Relaxed point defects in BaTi4O9 (Pmmn)

Each is one defect in a periodic cell, named by the atoms that it adds and removes. Nearby atoms may have rearranged, and its site needn't be the most stable one. Unless it was free, the lattice is the bulk crystal's, which may come from another functional.

One interstitial Ti atom (Ba8O72Ti33, charge +4), loosely relaxed in r2SCAN:
113
Lattice="-7.571 0 6.3237 7.571 0 6.3237 0 14.5706 0" pbc="T T T"
O 0.95 10.928 1.009
Ba 0.948 3.805 1.312
O -0.949 8.73 1.523
O -0.953 13.109 1.523
Ti 0.934 9.135 1.579
Ti 0.962 12.646 1.574
Ti -0.952 0.526 1.874
Ti -0.951 6.746 1.962
O 0.912 0.184 2.187
O 0.94 7.14 2.224
O -0.95 2.224 2.82
O 2.766 2.241 2.897
O -0.943 5.094 2.925
O 2.819 5.117 2.93
O -2.842 9.479 3.423
O 0.94 9.492 3.434
O -2.839 12.264 3.423
O 0.937 12.395 3.461
Ti -2.841 13.915 4.05
O -4.732 7.446 4.13
O -0.951 7.445 4.13
O 2.834 7.461 4.131
O -4.712 14.438 4.074
O -0.969 14.438 4.071
O 2.835 14.449 4.068
Ti -2.842 7.834 4.401
Ti 0.939 7.836 4.408
Ti 4.731 7.849 4.392
Ti 0.902 13.998 4.432
Ti 4.73 14.076 4.427
Ti -4.83 1.961 4.639
Ti -0.849 1.959 4.63
O 4.734 1.493 4.723
O -2.839 1.473 4.805
O 0.936 1.46 4.828
Ti 2.848 1.949 4.802
Ti -4.729 5.447 4.784
Ti -0.95 5.445 4.783
Ti 2.836 5.477 4.786
O -2.839 5.843 4.834
O 0.944 5.862 4.85
O 4.733 5.862 4.819
Ba -4.753 10.79 5.011
Ba -0.927 10.791 5.006
Ba 2.83 10.834 4.985
O -4.777 3.638 5.336
O -0.909 3.635 5.33
O 2.843 3.668 5.348
O -6.623 8.702 5.941
O -2.841 8.695 5.941
O 0.937 8.701 5.941
O 4.731 8.679 5.937
O -2.841 13.468 5.93
O -6.583 13.223 5.989
O 0.907 13.225 5.987
O 4.732 13.266 5.963
Ti -2.838 0.633 6.497
O 6.576 1.324 6.648
O -4.555 1.307 6.739
O -1.121 1.307 6.736
O 2.886 1.323 6.651
O -4.724 5.885 6.748
O -0.955 5.881 6.748
O 2.841 5.891 6.742
O 6.62 5.889 6.743
O 0.94 10.928 7.331
O 4.739 10.907 7.267
O -2.834 10.957 7.279
Ba 0.955 3.801 7.633
Ba 4.723 3.776 7.655
Ba -2.847 3.922 7.805
O -4.733 8.742 7.846
O -0.948 8.741 7.847
O 2.839 8.73 7.845
Ti 4.738 12.623 7.767
O 2.852 13.108 7.848
Ti -2.839 9.135 7.889
Ti 0.958 9.136 7.903
Ti 4.732 9.112 7.895
Ti 0.938 12.647 7.894
O -4.713 13.138 7.914
O -0.963 13.137 7.911
Ti -2.839 12.609 7.992
Ti 2.849 0.527 8.202
Ti 2.837 6.746 8.285
Ti -4.747 6.772 8.276
Ti -0.937 6.77 8.275
O -2.837 0.233 8.428
O 0.985 0.182 8.512
Ti -4.866 0.554 8.478
Ti -0.807 0.551 8.473
O -2.841 7.143 8.541
O 0.948 7.14 8.547
O 4.729 7.133 8.547
O 4.734 0.122 8.55
O -0.872 2.24 9.217
O 2.843 2.223 9.151
O -0.927 5.115 9.252
O 2.834 5.096 9.25
O -2.841 9.511 9.741
O 0.95 9.493 9.758
O -2.839 12.405 9.812
O 0.954 12.396 9.782
O -0.943 14.449 10.389
O -0.944 7.46 10.453
Ti 0.948 7.837 10.731
Ti 0.989 13.997 10.757
Ti -0.951 1.949 11.122
Ti -0.942 5.476 11.109
O 0.957 1.458 11.154
O 0.949 5.863 11.174
Ba -0.937 10.837 11.304
O -0.947 3.667 11.674

One interstitial Ti atom (Ba8O72Ti33, charge +3, atomic moments summing to 0.9 μB), loosely relaxed in r2SCAN:
113
Lattice="-7.571 0 6.3237 7.571 0 6.3237 0 14.5706 0" pbc="T T T"
O 0.943 10.929 1.003
Ba 0.938 3.747 1.316
O -0.948 8.737 1.519
O -0.953 13.104 1.522
Ti 0.934 9.15 1.573
Ti 0.961 12.664 1.575
Ti -0.935 0.532 1.89
Ti -0.951 6.747 1.954
O 0.919 0.159 2.194
O 0.939 7.144 2.218
O -0.957 2.219 2.841
O 2.803 2.246 2.905
O -0.943 5.1 2.913
O 2.815 5.116 2.921
O -2.841 9.484 3.423
O 0.945 9.496 3.431
O -2.839 12.274 3.432
O 0.941 12.384 3.459
O -4.731 7.453 4.123
O -0.948 7.454 4.123
O 2.837 7.462 4.123
Ti -2.84 13.937 4.072
O -4.719 14.43 4.076
O -0.964 14.432 4.076
O 2.825 14.444 4.104
Ti -2.839 7.834 4.393
Ti 0.945 7.84 4.4
Ti 4.733 7.846 4.386
Ti 0.91 14.001 4.424
Ti 4.728 14.075 4.432
Ti -4.812 1.948 4.666
Ti -0.873 1.95 4.665
O -2.841 1.448 4.799
O 0.931 1.465 4.821
O 4.732 1.479 4.763
Ti 2.839 1.932 4.788
Ti -4.731 5.448 4.774
Ti -0.946 5.448 4.775
Ti 2.836 5.464 4.783
O -2.838 5.848 4.826
O 0.947 5.868 4.839
O 4.735 5.856 4.806
Ba -4.76 10.821 5.007
Ba -0.917 10.821 5.002
Ba 2.82 10.861 4.997
O -4.781 3.655 5.314
O -0.902 3.656 5.314
O 2.838 3.668 5.347
O -6.62 8.701 5.937
O -2.841 8.688 5.936
O 0.939 8.701 5.936
O 4.731 8.68 5.932
O -2.841 13.465 5.942
O -6.576 13.221 5.982
O 0.897 13.22 5.982
O 4.731 13.249 5.965
Ti -2.84 0.629 6.563
O 2.866 1.343 6.668
O 6.599 1.342 6.666
O -4.58 1.386 6.725
O -1.098 1.381 6.72
O -4.726 5.886 6.742
O -0.951 5.889 6.741
O 2.844 5.898 6.731
O 6.621 5.901 6.731
O -2.837 10.942 7.272
O 0.944 10.929 7.326
O 4.737 10.908 7.273
Ba 0.926 3.746 7.639
Ba 4.741 3.729 7.653
Ba -2.828 3.914 7.803
O -4.734 8.741 7.841
O -0.946 8.74 7.842
O 2.84 8.737 7.841
Ti 4.737 12.638 7.787
O 2.851 13.101 7.847
Ti -2.839 9.125 7.884
Ti 0.959 9.149 7.897
Ti 4.733 9.123 7.893
Ti 0.936 12.663 7.898
O -4.708 13.118 7.908
O -0.972 13.116 7.907
Ti -2.84 12.593 8.001
Ti 2.831 0.529 8.213
Ti 2.839 6.747 8.277
Ti -4.753 6.771 8.271
Ti -0.928 6.768 8.27
Ti -4.816 0.545 8.441
Ti -0.86 0.544 8.435
O 4.734 0.116 8.548
O -2.838 0.218 8.512
O 0.977 0.157 8.516
O -2.84 7.137 8.531
O 0.952 7.144 8.542
O 4.73 7.138 8.542
O -0.91 2.242 9.229
O 2.849 2.218 9.164
O -0.92 5.117 9.247
O 2.835 5.098 9.234
O -2.84 9.506 9.739
O 0.949 9.496 9.755
O -2.84 12.385 9.819
O 0.948 12.382 9.78
O -0.944 7.462 10.446
O -0.939 14.443 10.426
Ti 0.947 7.841 10.724
Ti 0.977 13.998 10.745
O 0.96 1.46 11.145
Ti -0.946 1.931 11.111
Ti -0.94 5.463 11.109
O 0.951 5.868 11.163
Ba -0.924 10.86 11.314
O -0.943 3.668 11.67

O in place of one Ba atom (Ba7O73Ti32, charge +2), loosely relaxed in r2SCAN:
112
Lattice="-7.571 0 6.3237 7.571 0 6.3237 0 14.5706 0" pbc="T T T"
O 0.946 10.961 0.937
O -0.972 8.777 1.401
Ti 0.957 9.253 1.502
Ti 0.938 12.757 1.524
O -0.952 13.121 1.488
Ti -0.929 0.572 1.91
Ti -0.946 6.977 1.863
O 0.947 7.225 2.104
O 0.944 0.142 2.182
O 1.046 4.227 2.507
O -0.072 4.863 2.694
O 2.178 4.92 2.741
O -1.049 2.159 2.884
O 2.937 2.161 2.894
O -2.782 9.46 3.409
O 0.94 9.486 3.393
O -2.853 12.355 3.382
O 0.946 12.366 3.382
O -0.914 7.271 3.963
O 2.809 7.299 3.99
O -4.716 7.438 4.124
O -4.736 14.404 4.067
O -0.946 14.396 4.099
O 2.836 14.396 4.099
Ti 0.95 7.842 4.333
Ti -2.844 14.02 4.348
Ti 4.737 14.024 4.349
Ti -2.82 7.825 4.353
Ti 4.71 7.83 4.359
Ti 0.947 14.014 4.353
Ti -0.951 1.838 4.734
Ti 2.835 1.84 4.741
O -2.795 5.8 4.736
O -2.835 1.412 4.787
O 0.943 1.422 4.776
O 4.724 1.416 4.782
Ti -4.741 1.84 4.77
O 4.691 5.804 4.761
Ti -4.752 5.367 4.86
O 0.942 5.851 4.886
Ba -4.742 11.012 4.928
Ba -0.946 11.042 4.947
Ba 2.833 11.042 4.951
Ti -0.958 5.476 5.072
Ti 2.848 5.465 5.054
O -0.936 3.676 5.192
O 2.832 3.668 5.226
O -4.624 3.626 5.3
O -2.727 8.589 5.936
O 0.933 8.597 5.913
O 4.629 8.602 5.939
O -6.62 8.676 5.938
O -2.849 13.139 5.883
O 0.945 13.134 5.886
O 4.739 13.144 5.883
O -6.628 13.184 5.891
O 6.519 1.315 6.65
O -4.64 1.325 6.655
O 2.872 1.447 6.7
O -0.976 1.473 6.704
O -0.977 5.821 6.833
O -4.552 5.91 6.768
O 2.849 5.85 6.81
O 6.456 5.865 6.816
O -2.777 10.925 7.289
O 0.931 10.912 7.309
O 4.668 10.929 7.288
Ba -3.028 3.523 7.601
Ba 4.892 3.512 7.589
O -4.701 8.769 7.738
Ba 0.956 3.539 7.785
Ti -2.741 9.208 7.841
Ti 4.628 9.211 7.839
Ti -2.85 12.748 7.848
Ti 0.936 12.731 7.839
Ti 4.726 12.746 7.848
O -4.734 13.124 7.808
O -0.947 13.148 7.788
O 2.829 13.141 7.789
O -0.929 8.699 7.896
O 2.812 8.713 7.888
Ti 0.938 9.176 7.875
Ti -4.752 0.573 8.235
Ti -0.96 0.57 8.237
Ti 2.85 0.563 8.24
Ti -4.735 6.947 8.181
Ti -0.951 6.708 8.442
Ti 2.835 6.714 8.423
O -2.843 0.134 8.508
O 4.732 0.13 8.512
O 0.944 0.172 8.483
O -2.854 7.087 8.581
O 0.943 7.105 8.591
O 4.739 7.107 8.562
O -0.974 2.192 9.213
O 2.861 2.188 9.211
O -0.902 5.079 9.313
O 2.797 5.085 9.294
O -2.888 9.46 9.733
O -2.834 12.359 9.706
O 0.945 12.37 9.704
O 0.944 9.482 9.75
O -0.944 14.406 10.387
O -0.962 7.435 10.459
Ti 0.948 7.847 10.718
Ti 0.945 14.021 10.665
O 0.945 1.438 11.089
Ti -0.936 1.84 11.097
Ti -0.923 5.369 11.204
O 0.947 5.86 11.238
Ba -0.945 11.012 11.255
O -1.053 3.624 11.63

O in place of one Ba atom (Ba7O73Ti32, charge +4), loosely relaxed in r2SCAN:
112
Lattice="-7.571 0 6.3237 7.571 0 6.3237 0 14.5706 0" pbc="T T T"
O -0.677 1.553 0.606
O 1.012 10.912 0.954
O -0.259 2.607 1.393
O -0.971 8.747 1.495
Ti 0.928 9.142 1.53
Ti 1.087 12.641 1.531
O -0.921 13.014 1.54
Ti -0.966 6.732 1.942
Ti -0.934 0.144 2.132
O 0.99 0.125 2.178
O 0.916 7.123 2.175
O -0.545 2.295 2.654
O 2.978 2.141 2.929
O -1.143 5.125 2.911
O 2.963 5.16 2.942
O -2.873 9.504 3.414
O 0.908 9.491 3.403
O -2.818 12.44 3.417
O 0.982 12.382 3.423
O -0.915 14.468 4.026
O -0.967 7.439 4.096
O -4.76 7.464 4.096
O 2.8 7.47 4.118
O -4.708 14.437 4.104
O 2.885 14.399 4.16
Ti -2.864 7.85 4.369
Ti 4.714 7.844 4.362
Ti 0.915 7.864 4.36
Ti -2.873 14.031 4.427
Ti 1.045 13.998 4.404
Ti 4.756 14.016 4.418
O -2.753 1.493 4.683
O 0.958 1.452 4.727
Ti -4.732 1.915 4.77
Ti 2.88 1.905 4.779
Ti -4.782 5.422 4.787
Ti -0.962 5.415 4.776
Ti 2.77 5.432 4.793
O -2.86 5.85 4.804
O 0.911 5.841 4.802
O 4.698 5.833 4.802
O 4.803 1.441 4.947
Ti -0.918 1.831 5.043
Ba -4.722 10.886 4.951
Ba -0.959 10.944 4.975
Ba 2.839 10.861 4.965
O -0.906 3.621 5.304
O -4.64 3.659 5.265
O 2.807 3.657 5.344
O -6.663 8.669 5.921
O -2.826 8.689 5.918
O 0.911 8.684 5.927
O 4.661 8.675 5.922
O -6.633 13.229 5.967
O -2.762 13.231 5.966
O 0.918 13.211 5.957
O 4.833 13.202 5.973
O -4.564 1.311 6.64
O 2.754 1.36 6.675
O -1.008 5.892 6.698
O 2.865 5.918 6.711
O -4.617 5.955 6.678
O 6.41 5.969 6.666
O -0.898 1.337 6.751
O -2.846 10.934 7.315
O 0.939 10.938 7.318
O 4.657 10.916 7.298
Ba -3.102 3.698 7.62
Ba 4.674 3.837 7.557
Ba 0.871 3.691 7.724
O -4.755 8.735 7.829
O -0.975 8.74 7.825
O 2.807 8.749 7.831
Ti 4.636 12.639 7.846
O -4.677 13.114 7.843
O 2.839 13.145 7.841
Ti 4.728 9.135 7.874
Ti -2.874 9.161 7.873
Ti 0.913 9.159 7.859
Ti -2.807 12.665 7.915
Ti 0.96 12.679 7.895
O -0.922 13.122 7.895
Ti -4.692 0.581 8.237
Ti 2.828 0.603 8.262
Ti -1 6.744 8.267
Ti -4.768 6.753 8.255
Ti 2.807 6.78 8.28
O 4.776 0.231 8.435
Ti -0.94 0.463 8.365
O 0.909 7.121 8.5
O -2.868 7.169 8.527
O 4.703 7.17 8.522
O -2.81 0.141 8.574
O 0.956 0.168 8.558
O -0.963 2.232 9.186
O 2.841 2.22 9.201
O -1.02 5.112 9.233
O 2.834 5.126 9.219
O -2.84 9.497 9.744
O 0.916 9.486 9.728
O -2.803 12.371 9.782
O 0.975 12.385 9.773
O -0.974 7.45 10.422
O -0.917 14.464 10.416
Ti 0.914 7.841 10.692
Ti 0.981 14.026 10.722
Ti -0.918 1.955 10.966
O 0.957 1.471 11.13
Ti -0.936 5.407 11.116
O 0.92 5.845 11.146
Ba -0.948 10.922 11.305
O -1.043 3.646 11.621

O in place of one Ba atom (Ba7O73Ti32, charge -2), loosely relaxed in r2SCAN:
112
Lattice="-7.571 0 6.3237 7.571 0 6.3237 0 14.5706 0" pbc="T T T"
O 0.913 10.943 0.98
O -0.933 8.755 1.506
Ti 0.948 9.181 1.545
O -0.937 13.217 1.504
Ti 0.941 12.729 1.56
Ti -0.913 6.723 1.896
Ti -0.931 0.644 1.968
O 0.967 0.101 2.222
O 0.956 7.165 2.188
O 2.907 2.151 2.94
O -0.217 2.327 2.899
O -1.038 5.139 2.875
O 2.919 5.137 2.876
O -1.669 2.294 2.959
O -2.838 9.515 3.413
O 0.964 9.517 3.418
O -2.792 12.347 3.422
O 0.913 12.345 3.421
O -4.721 7.464 4.076
O -0.932 7.483 4.096
O 2.846 7.473 4.102
O -4.721 14.379 4.112
O 2.847 14.361 4.127
O -0.93 14.499 4.077
Ti 4.742 7.839 4.368
Ti -2.824 7.85 4.363
Ti 0.958 7.857 4.364
Ti -2.829 14.027 4.382
Ti 0.963 14.016 4.379
Ti 4.747 14.011 4.375
Ti -4.718 5.416 4.744
Ti -0.944 5.423 4.717
Ti 2.833 5.427 4.718
O 0.951 5.859 4.749
O 4.752 1.403 4.787
Ti -4.718 1.86 4.802
Ti -0.919 1.881 4.793
Ti 2.851 1.86 4.79
O -2.829 5.877 4.764
O 4.739 5.86 4.768
O -2.859 1.369 4.929
O 1.002 1.377 4.933
Ba -4.706 10.936 4.99
Ba -0.949 10.909 5.006
Ba 2.862 10.934 4.995
O -4.589 3.647 5.227
O -0.921 3.657 5.317
O 2.836 3.654 5.293
O -6.614 8.686 5.912
O -2.832 8.698 5.911
O 0.952 8.7 5.914
O 4.747 8.696 5.911
O -2.803 13.147 5.912
O 0.92 13.143 5.911
O -6.63 13.163 5.913
O 4.756 13.157 5.915
O -4.656 5.965 6.646
O 6.567 5.973 6.636
O -4.726 1.369 6.713
O -0.925 1.396 6.69
O 2.934 1.412 6.733
O 6.537 1.39 6.715
O 2.849 5.938 6.671
O -0.933 5.959 6.656
O -2.837 10.935 7.317
O 0.95 10.936 7.315
O 4.783 10.942 7.316
Ba 4.859 3.828 7.416
Ba -3.117 3.633 7.629
Ba 0.939 3.642 7.673
O -4.73 8.763 7.822
O -0.939 8.766 7.824
O 2.849 8.767 7.818
O -4.732 13.106 7.827
O -0.939 13.121 7.839
O 2.849 13.109 7.82
Ti -2.841 9.164 7.876
Ti 0.955 9.165 7.871
Ti 4.75 9.171 7.871
Ti -2.838 12.712 7.876
Ti 0.959 12.715 7.874
Ti 4.757 12.728 7.888
Ti -4.745 6.73 8.216
Ti -0.949 6.748 8.221
Ti 2.854 6.75 8.234
Ti -4.758 0.575 8.269
Ti -0.949 0.558 8.257
Ti 2.868 0.57 8.274
O -2.836 0.137 8.516
O 0.958 0.145 8.508
O -2.834 7.168 8.512
O 0.955 7.161 8.504
O 4.743 7.167 8.507
O 4.725 0.101 8.559
O -0.925 2.18 9.203
O 2.82 2.177 9.24
O -0.929 5.106 9.161
O 2.835 5.109 9.177
O -2.835 9.51 9.741
O 0.96 9.512 9.743
O -2.828 12.349 9.737
O 0.956 12.351 9.739
O -0.932 7.46 10.403
O -0.933 14.396 10.41
Ti 0.964 7.849 10.684
Ti 0.955 14.011 10.694
Ti -0.918 5.431 11.05
O 0.946 1.41 11.13
Ti -0.923 1.861 11.107
O 0.961 5.854 11.081
Ba -0.95 10.92 11.301
O -1.048 3.65 11.515

O in place of one Ba atom (Ba7O73Ti32, charge -4), loosely relaxed in r2SCAN:
112
Lattice="-7.571 0 6.3237 7.571 0 6.3237 0 14.5706 0" pbc="T T T"
O 0.902 10.924 1.055
O -0.935 8.685 1.5
O -0.939 13.159 1.51
Ti 0.937 9.143 1.574
Ti 0.937 12.703 1.577
Ti -0.914 0.627 1.919
Ti -0.91 6.647 1.916
O 0.948 0.143 2.213
O 0.95 7.133 2.212
O -1.01 2.17 2.958
O 2.918 2.152 2.953
O -1.007 5.111 2.962
O 2.928 5.129 2.956
O -2.803 9.499 3.428
O 0.927 9.503 3.442
O 0.925 12.346 3.446
O -2.809 12.351 3.432
O -4.707 7.485 4.11
O -0.931 7.467 4.132
O 2.831 7.491 4.122
O -4.716 14.361 4.109
O -0.936 14.385 4.131
O 2.829 14.357 4.124
Ti -2.82 7.838 4.404
Ti 0.952 7.837 4.406
Ti 4.763 7.807 4.41
Ti -2.827 14.016 4.402
Ti 0.948 14.017 4.405
Ti 4.758 14.045 4.411
O 4.7 1.343 4.842
O -2.828 1.4 4.81
O 0.948 1.415 4.811
Ti -4.731 1.865 4.841
Ti -0.919 1.863 4.816
Ti 2.881 1.872 4.827
Ti -4.729 5.425 4.842
Ti -0.917 5.419 4.82
Ti 2.886 5.416 4.829
O -2.822 5.885 4.818
O 0.951 5.865 4.812
O 4.71 5.945 4.851
Ba -4.714 10.928 4.996
Ba -0.956 10.925 5.027
Ba 2.868 10.929 4.999
O -4.49 3.643 5.28
O 2.791 3.642 5.348
O -0.95 3.64 5.373
O 5.686 3.629 5.378
O -2.828 8.691 5.944
O 4.735 8.74 5.928
O -6.611 8.769 5.923
O -6.62 13.086 5.928
O 4.733 13.122 5.933
O -2.835 13.167 5.945
O 0.945 13.17 5.95
O 0.953 8.685 5.95
O -0.949 1.322 6.731
O -4.611 1.353 6.734
O 6.619 1.438 6.692
O 6.631 5.818 6.696
O -4.61 5.929 6.736
O -0.94 5.952 6.741
O 2.802 1.357 6.752
O 2.8 5.923 6.755
O -2.872 10.929 7.31
O 0.96 10.929 7.305
O 4.773 10.926 7.37
Ba -3.099 3.643 7.694
Ba 4.844 3.641 7.844
O -4.749 8.746 7.852
O 2.857 8.737 7.853
O -0.944 8.784 7.867
Ti 4.758 9.133 7.886
Ti -2.865 9.172 7.932
Ti 0.953 9.166 7.913
Ti -2.861 12.686 7.929
Ti 0.948 12.693 7.912
Ti 4.758 12.716 7.889
O -4.75 13.102 7.857
O -0.949 13.078 7.863
O 2.849 13.111 7.858
Ba 0.876 3.65 8.015
Ti -0.974 0.522 8.305
Ti 2.843 0.537 8.305
Ti -4.751 0.576 8.306
Ti -4.746 6.705 8.308
Ti 2.849 6.745 8.307
Ti -0.969 6.768 8.307
O 4.745 0.156 8.524
O 4.751 7.122 8.519
O -2.854 0.089 8.57
O 0.937 0.133 8.565
O -2.849 7.197 8.571
O 0.942 7.154 8.571
O -1.082 2.145 9.218
O -1.071 5.157 9.237
O 2.826 2.172 9.262
O 2.832 5.109 9.265
O 0.997 9.542 9.742
O 0.964 12.318 9.745
O -2.87 9.544 9.755
O -2.849 12.319 9.759
O -0.933 7.563 10.425
O -0.937 14.358 10.436
Ti 0.93 7.841 10.733
Ti 0.926 14.01 10.736
O 0.309 3.628 10.848
O 1.005 1.299 11.214
Ti -0.852 2.157 11.151
Ti -0.845 5.084 11.162
O 1.004 5.983 11.208
Ba -0.955 10.904 11.306

O in place of one Ba atom (Ba7O73Ti32, charge +1, atomic moments summing to 0.9 μB), loosely relaxed in r2SCAN:
112
Lattice="-7.571 0 6.3237 7.571 0 6.3237 0 14.5706 0" pbc="T T T"
O 0.947 10.955 0.935
O -0.964 8.761 1.414
Ti 0.961 9.238 1.514
Ti 0.943 12.744 1.526
O -0.949 13.115 1.486
Ti -0.928 0.573 1.91
Ti -0.928 6.936 1.858
O 0.949 7.236 2.105
O 0.945 0.136 2.187
O 1.047 4.302 2.552
O -0.112 4.937 2.77
O 2.229 5.019 2.833
O -1.05 2.16 2.888
O 2.938 2.162 2.894
O -2.786 9.456 3.41
O 0.936 9.499 3.392
O -2.847 12.347 3.383
O 0.947 12.357 3.384
O -0.91 7.298 3.98
O 2.802 7.346 4.016
O -4.715 7.434 4.111
O -4.734 14.399 4.074
O -0.944 14.387 4.104
O 2.836 14.386 4.103
Ti -2.817 7.813 4.35
Ti 4.702 7.82 4.358
Ti 0.949 7.852 4.361
Ti -2.84 14.017 4.352
Ti 0.948 14.009 4.358
Ti 4.736 14.019 4.352
Ti -0.952 1.844 4.736
Ti 2.837 1.841 4.739
O -2.78 5.788 4.692
O 4.669 5.791 4.711
O -2.833 1.403 4.785
O 0.944 1.415 4.775
O 4.723 1.405 4.785
Ti -4.735 1.843 4.766
Ti -4.745 5.374 4.834
Ba -4.729 10.991 4.933
Ti 2.817 5.45 5.005
Ti -0.935 5.466 5.048
O 0.939 5.913 4.989
Ba -0.945 11.018 4.96
Ba 2.836 11.02 4.96
O -0.92 3.663 5.225
O -4.608 3.628 5.285
O 2.814 3.652 5.262
O -2.741 8.588 5.93
O 4.643 8.604 5.934
O -6.621 8.671 5.927
O 0.928 8.663 5.913
O -2.85 13.132 5.883
O 0.946 13.127 5.89
O 4.743 13.134 5.884
O -6.627 13.183 5.892
O -4.646 1.325 6.659
O 6.535 1.318 6.654
O -0.96 1.439 6.699
O 2.852 1.423 6.699
O -4.551 5.942 6.719
O -1.037 5.839 6.814
O 2.901 5.86 6.786
O 6.446 5.907 6.763
O -2.793 10.916 7.29
O 0.933 10.916 7.328
O 4.683 10.919 7.293
Ba 4.926 3.549 7.598
Ba -3.041 3.572 7.617
Ba 0.933 3.549 7.753
O -4.71 8.757 7.755
Ti -2.767 9.191 7.841
Ti 4.651 9.194 7.841
Ti 0.939 12.728 7.85
O -4.734 13.118 7.808
O -0.948 13.14 7.793
O 2.833 13.132 7.795
O -0.938 8.703 7.89
O 2.82 8.715 7.881
Ti 0.938 9.169 7.876
Ti -2.848 12.738 7.852
Ti 4.732 12.738 7.853
Ti -4.752 0.575 8.238
Ti -0.962 0.569 8.238
Ti 2.852 0.56 8.24
Ti -4.751 6.895 8.179
Ti -0.96 6.707 8.417
Ti 2.842 6.71 8.385
O -2.844 0.125 8.509
O 4.733 0.123 8.511
O 0.944 0.164 8.49
O -2.866 7.084 8.578
O 0.942 7.107 8.56
O 4.748 7.098 8.56
O -0.971 2.193 9.21
O 2.857 2.189 9.206
O -0.908 5.078 9.287
O 2.797 5.081 9.264
O -2.881 9.458 9.733
O -2.835 12.348 9.706
O 0.944 12.366 9.715
O 0.943 9.478 9.751
O -0.964 7.43 10.446
O -0.946 14.401 10.394
Ti 0.95 7.835 10.712
Ti 0.946 14.027 10.67
O 0.947 1.439 11.091
Ti -0.943 1.844 11.09
Ti -0.938 5.378 11.18
O 0.945 5.847 11.21
Ba -0.953 10.985 11.262
O -1.069 3.627 11.618

O in place of one Ba atom (Ba7O73Ti32, charge -1, atomic moments summing to 0.9 μB), loosely relaxed in r2SCAN:
112
Lattice="-7.571 0 6.3237 7.571 0 6.3237 0 14.5706 0" pbc="T T T"
O 0.921 10.927 0.974
O -0.957 8.75 1.508
Ti 0.929 9.158 1.546
O -0.92 13.181 1.501
Ti 0.985 12.69 1.554
Ti -0.873 0.544 1.903
Ti -0.938 6.72 1.912
O 1.01 0.067 2.196
O 0.934 7.158 2.195
O -0.015 2.433 2.511
O 2.931 2.134 2.9
O -1.323 2.316 2.859
O -1.072 5.133 2.885
O 2.902 5.141 2.888
O -2.855 9.51 3.421
O 0.938 9.505 3.417
O 0.929 12.342 3.436
O -2.786 12.369 3.429
O -0.914 14.53 4.049
O -4.744 7.466 4.081
O -0.955 7.467 4.102
O 2.823 7.475 4.11
O -4.7 14.405 4.112
O 2.848 14.376 4.138
Ti -2.846 7.841 4.365
Ti 0.933 7.848 4.367
Ti 4.725 7.845 4.371
Ti -2.812 14.028 4.363
Ti 0.969 14.007 4.36
Ti 4.737 14.007 4.384
Ti -0.967 5.412 4.728
Ti 2.813 5.439 4.729
O -2.808 1.446 4.806
O 4.743 1.415 4.805
O 0.945 1.459 4.763
Ti -4.729 1.888 4.78
Ti 2.864 1.882 4.757
Ti -4.746 5.43 4.766
O -2.849 5.868 4.781
O 0.93 5.853 4.76
O 4.715 5.871 4.787
Ti -0.943 1.809 5.04
Ba -4.722 10.906 4.978
Ba -0.948 10.9 4.994
Ba 2.855 10.895 4.985
O -4.61 3.654 5.25
O -0.916 3.628 5.308
O 2.864 3.654 5.286
O -6.634 8.679 5.914
O -2.859 8.69 5.914
O 0.927 8.703 5.914
O 4.721 8.711 5.912
O -6.604 13.182 5.931
O -2.751 13.214 5.929
O 0.909 13.212 5.931
O 4.769 13.164 5.929
O 6.536 5.981 6.648
O -4.622 1.328 6.666
O 6.558 1.311 6.666
O 2.826 1.388 6.691
O -0.956 5.921 6.676
O 2.839 5.915 6.693
O -4.673 5.972 6.654
O -0.916 1.385 6.784
O -2.815 10.928 7.299
O 0.954 10.942 7.309
O 4.755 10.945 7.334
Ba 4.802 3.848 7.439
Ba -3.148 3.681 7.627
Ba 0.913 3.686 7.732
O -4.748 8.758 7.829
O -0.957 8.752 7.82
O 2.826 8.761 7.821
O -4.698 13.072 7.83
O 2.858 13.122 7.827
Ti -2.856 9.147 7.871
Ti 0.935 9.159 7.866
Ti 4.73 9.165 7.874
Ti -2.81 12.681 7.877
Ti 0.972 12.705 7.874
Ti 4.744 12.724 7.877
O -0.919 13.113 7.882
Ti -4.713 0.557 8.237
Ti -4.767 6.731 8.229
Ti -0.973 6.739 8.231
Ti 2.832 6.755 8.249
Ti 2.88 0.585 8.256
Ti -0.932 0.516 8.4
O 4.75 0.139 8.531
O -2.856 7.167 8.521
O 0.931 7.153 8.507
O 4.722 7.165 8.517
O -2.819 0.117 8.558
O 0.971 0.152 8.551
O -0.926 2.193 9.229
O 2.851 2.199 9.212
O -0.959 5.107 9.189
O 2.818 5.115 9.195
O -2.851 9.508 9.737
O 0.935 9.51 9.738
O -2.816 12.347 9.754
O 0.979 12.36 9.752
O -0.955 7.46 10.408
O -0.922 14.409 10.406
Ti 0.94 7.848 10.684
Ti 0.989 14.013 10.702
O 0.963 1.441 11.123
Ti -0.925 1.893 11.128
Ti -0.947 5.442 11.076
O 0.936 5.855 11.091
Ba -0.95 10.92 11.306
O -1.076 3.658 11.569
